Relaxed structures from a DFT study of CF3 adsorbed on Rh(111) precovered with 6.0 O per nm²

They can include metastable forms and reference structures, such as a clean host or a free molecule. Learned potentials proposed many of the starting structures, and made any amorphous part.

A slab (CF3O6Rh64), relaxed in rev-vdW-DF2 with the first 32 atoms held:
74
Lattice="10.7803 0 0 -5.3901 9.336 0 0 0 22.5" pbc="T T F"
Rh 0 1.556 6
Rh 2.695 1.556 6
Rh 5.39 1.556 6
Rh 8.085 1.556 6
Rh -1.347 3.89 6
Rh 1.347 3.89 6
Rh 4.043 3.89 6
Rh 6.738 3.89 6
Rh -2.695 6.224 6
Rh 0 6.224 6
Rh 2.695 6.224 6
Rh 5.39 6.224 6
Rh -4.043 8.558 6
Rh -1.348 8.558 6
Rh 1.348 8.558 6
Rh 4.043 8.558 6
Rh 1.347 0.778 8.2
Rh 4.043 0.778 8.2
Rh 6.738 0.778 8.2
Rh 9.433 0.778 8.2
Rh 0 3.112 8.2
Rh 2.695 3.112 8.2
Rh 5.39 3.112 8.2
Rh 8.085 3.112 8.2
Rh -1.347 5.446 8.2
Rh 1.347 5.446 8.2
Rh 4.043 5.446 8.2
Rh 6.738 5.446 8.2
Rh -2.695 7.78 8.2
Rh 0 7.78 8.2
Rh 2.695 7.78 8.2
Rh 5.39 7.78 8.2
Rh 2.693 0.005 10.346
Rh 8.081 0.001 10.332
Rh 6.737 2.328 10.334
Rh 0.003 4.664 10.35
Rh 2.687 4.664 10.349
Rh -1.346 7.003 10.348
Rh 1.342 2.345 10.354
Rh 4.039 2.335 10.394
Rh 9.42 2.323 10.413
Rh 5.391 4.663 10.359
Rh 8.085 4.667 10.388
Rh -4.039 7.004 10.411
Rh 1.349 6.995 10.394
Rh 4.041 7.007 10.362
Rh 0 9.334 10.404
Rh 5.391 9.331 10.381
Rh 5.307 1.535 12.599
Rh 0.001 1.593 12.56
Rh 2.694 1.612 12.597
Rh -1.316 3.874 12.563
Rh 3.999 3.891 12.576
Rh 6.73 3.878 12.563
Rh 0.035 6.209 12.599
Rh 2.673 6.19 12.573
Rh 5.355 6.209 12.605
Rh 1.291 8.494 12.593
Rh -1.344 8.572 12.606
Rh 4.013 8.567 12.573
Rh 8.112 1.574 12.71
Rh 1.333 3.889 12.74
Rh -2.752 6.191 12.691
Rh -4.106 8.536 12.687
O 1.328 0.868 13.83
O 6.598 2.377 13.814
O -1.289 5.391 13.829
O 4.02 5.437 13.848
O 2.643 9.21 13.827
O -2.639 7.82 13.852
C 1.342 3.9 14.786
F 0.255 3.271 15.31
F 2.436 3.274 15.301
F 1.344 5.161 15.299

A slab (CF3O6Rh64), relaxed in rev-vdW-DF2 with the first 32 atoms held:
74
Lattice="10.7803 0 0 -5.3901 9.336 0 0 0 22.5" pbc="T T F"
Rh 0 1.556 6
Rh 2.695 1.556 6
Rh 5.39 1.556 6
Rh 8.085 1.556 6
Rh -1.347 3.89 6
Rh 1.347 3.89 6
Rh 4.043 3.89 6
Rh 6.738 3.89 6
Rh -2.695 6.224 6
Rh 0 6.224 6
Rh 2.695 6.224 6
Rh 5.39 6.224 6
Rh -4.043 8.558 6
Rh -1.348 8.558 6
Rh 1.348 8.558 6
Rh 4.043 8.558 6
Rh 1.347 0.778 8.2
Rh 4.043 0.778 8.2
Rh 6.738 0.778 8.2
Rh 9.433 0.778 8.2
Rh 0 3.112 8.2
Rh 2.695 3.112 8.2
Rh 5.39 3.112 8.2
Rh 8.085 3.112 8.2
Rh -1.347 5.446 8.2
Rh 1.347 5.446 8.2
Rh 4.043 5.446 8.2
Rh 6.738 5.446 8.2
Rh -2.695 7.78 8.2
Rh 0 7.78 8.2
Rh 2.695 7.78 8.2
Rh 5.39 7.78 8.2
Rh 4.042 2.344 10.347
Rh -2.695 4.667 10.337
Rh 2.691 4.674 10.334
Rh 1.343 7.001 10.33
Rh 6.733 6.999 10.343
Rh 5.379 9.335 10.332
Rh 1.354 2.324 10.392
Rh 6.741 2.331 10.385
Rh 9.424 2.331 10.383
Rh 0.006 4.673 10.391
Rh 5.399 4.672 10.381
Rh -1.359 6.998 10.419
Rh 4.037 6.999 10.421
Rh -2.711 9.322 10.356
Rh 0.001 9.334 10.351
Rh 2.697 9.332 10.377
Rh 2.719 1.535 12.566
Rh 0.008 1.614 12.592
Rh 5.382 1.564 12.594
Rh 1.326 3.839 12.607
Rh 6.695 3.829 12.577
Rh -1.304 3.864 12.585
Rh 4.06 3.92 12.577
Rh -0.002 6.247 12.589
Rh 5.391 6.202 12.589
Rh -1.351 8.598 12.579
Rh 1.38 8.561 12.57
Rh 4.029 8.59 12.566
Rh 8.026 1.525 12.689
Rh 2.728 6.243 12.731
Rh -2.635 6.252 12.693
Rh -4.038 8.559 12.679
O 10.702 0.093 13.812
O 2.687 4.542 13.843
O 8.081 4.544 13.782
O 1.257 7.078 13.85
O 4.049 0.791 13.859
O 6.671 6.947 13.853
C 7.969 1.501 14.751
F 7.983 0.238 15.262
F 6.856 2.103 15.26
F 9.036 2.147 15.293

A slab (CF3O6Rh64), relaxed in rev-vdW-DF2 with the first 32 atoms held:
74
Lattice="10.7803 0 0 -5.3901 9.336 0 0 0 22.5" pbc="T T F"
Rh 0 1.556 6
Rh 2.695 1.556 6
Rh 5.39 1.556 6
Rh 8.085 1.556 6
Rh -1.347 3.89 6
Rh 1.347 3.89 6
Rh 4.043 3.89 6
Rh 6.738 3.89 6
Rh -2.695 6.224 6
Rh 0 6.224 6
Rh 2.695 6.224 6
Rh 5.39 6.224 6
Rh -4.043 8.558 6
Rh -1.348 8.558 6
Rh 1.348 8.558 6
Rh 4.043 8.558 6
Rh 1.347 0.778 8.2
Rh 4.043 0.778 8.2
Rh 6.738 0.778 8.2
Rh 9.433 0.778 8.2
Rh 0 3.112 8.2
Rh 2.695 3.112 8.2
Rh 5.39 3.112 8.2
Rh 8.085 3.112 8.2
Rh -1.347 5.446 8.2
Rh 1.347 5.446 8.2
Rh 4.043 5.446 8.2
Rh 6.738 5.446 8.2
Rh -2.695 7.78 8.2
Rh 0 7.78 8.2
Rh 2.695 7.78 8.2
Rh 5.39 7.78 8.2
Rh 1.343 2.336 10.329
Rh 0 4.664 10.335
Rh -4.041 7.001 10.331
Rh 4.033 7.002 10.339
Rh 2.687 0.003 10.387
Rh 5.398 0.007 10.382
Rh 8.088 0.007 10.393
Rh -1.339 2.34 10.395
Rh 4.041 2.333 10.358
Rh 6.748 2.332 10.366
Rh -2.694 4.667 10.393
Rh 2.683 4.656 10.422
Rh 5.387 4.68 10.37
Rh -1.341 6.998 10.352
Rh 1.341 6.997 10.359
Rh 5.385 9.332 10.404
Rh 5.381 1.542 12.605
Rh -0.007 1.566 12.583
Rh 2.678 1.574 12.568
Rh -1.402 3.896 12.592
Rh 4.066 3.948 12.587
Rh 6.746 3.926 12.595
Rh -2.692 6.212 12.576
Rh 0.003 6.223 12.56
Rh 2.694 6.214 12.585
Rh 5.389 6.233 12.603
Rh -1.294 8.596 12.599
Rh 1.297 8.585 12.592
Rh 8.125 1.586 12.693
Rh 1.4 3.927 12.739
Rh -4.024 8.553 12.661
Rh 4.031 8.602 12.688
O 1.346 2.24 13.848
O 5.385 3.125 13.827
O -0.115 4.727 13.828
O -2.575 7.744 13.829
O 2.588 7.745 13.829
O 5.385 7.722 13.857
C 8.136 1.629 14.754
F 7.07 0.971 15.287
F 9.25 1.048 15.281
F 8.095 2.897 15.257

A slab (CF3O6Rh64), relaxed in rev-vdW-DF2 with the first 32 atoms held:
74
Lattice="10.7803 0 0 -5.3901 9.336 0 0 0 22.5" pbc="T T F"
Rh 0 1.556 6
Rh 2.695 1.556 6
Rh 5.39 1.556 6
Rh 8.085 1.556 6
Rh -1.347 3.89 6
Rh 1.347 3.89 6
Rh 4.043 3.89 6
Rh 6.738 3.89 6
Rh -2.695 6.224 6
Rh 0 6.224 6
Rh 2.695 6.224 6
Rh 5.39 6.224 6
Rh -4.043 8.558 6
Rh -1.348 8.558 6
Rh 1.348 8.558 6
Rh 4.043 8.558 6
Rh 1.347 0.778 8.2
Rh 4.043 0.778 8.2
Rh 6.738 0.778 8.2
Rh 9.433 0.778 8.2
Rh 0 3.112 8.2
Rh 2.695 3.112 8.2
Rh 5.39 3.112 8.2
Rh 8.085 3.112 8.2
Rh -1.347 5.446 8.2
Rh 1.347 5.446 8.2
Rh 4.043 5.446 8.2
Rh 6.738 5.446 8.2
Rh -2.695 7.78 8.2
Rh 0 7.78 8.2
Rh 2.695 7.78 8.2
Rh 5.39 7.78 8.2
Rh 5.383 0.002 10.335
Rh 4.04 2.332 10.336
Rh 2.689 4.671 10.344
Rh 8.083 4.667 10.332
Rh 1.344 7.003 10.34
Rh 6.733 6.998 10.347
Rh 5.382 9.333 10.336
Rh 1.337 2.333 10.386
Rh 6.748 2.334 10.359
Rh 9.424 2.326 10.378
Rh 0.002 4.67 10.413
Rh 5.39 4.665 10.395
Rh -1.359 6.981 10.404
Rh 4.042 7 10.397
Rh -2.714 9.32 10.417
Rh 2.695 9.33 10.383
Rh 5.412 1.578 12.516
Rh 2.733 1.54 12.572
Rh -0.037 1.595 12.571
Rh 6.687 3.838 12.578
Rh -1.359 3.861 12.57
Rh 4.065 3.868 12.593
Rh 2.708 6.238 12.605
Rh 5.307 6.173 12.601
Rh 3.96 8.524 12.583
Rh -1.349 8.601 12.574
Rh 1.328 8.607 12.574
Rh 8.039 1.525 12.686
Rh 1.312 3.858 12.707
Rh -2.703 6.223 12.681
Rh -0.006 6.248 12.687
Rh -3.997 8.588 12.682
O 10.657 0.058 13.768
O 8.057 4.532 13.802
O 6.602 6.954 13.823
O 2.786 3.043 13.852
O 1.421 5.49 13.865
O -0.016 7.923 13.856
C 7.893 1.455 14.735
F 7.993 0.194 15.243
F 6.692 1.944 15.186
F 8.859 2.189 15.341
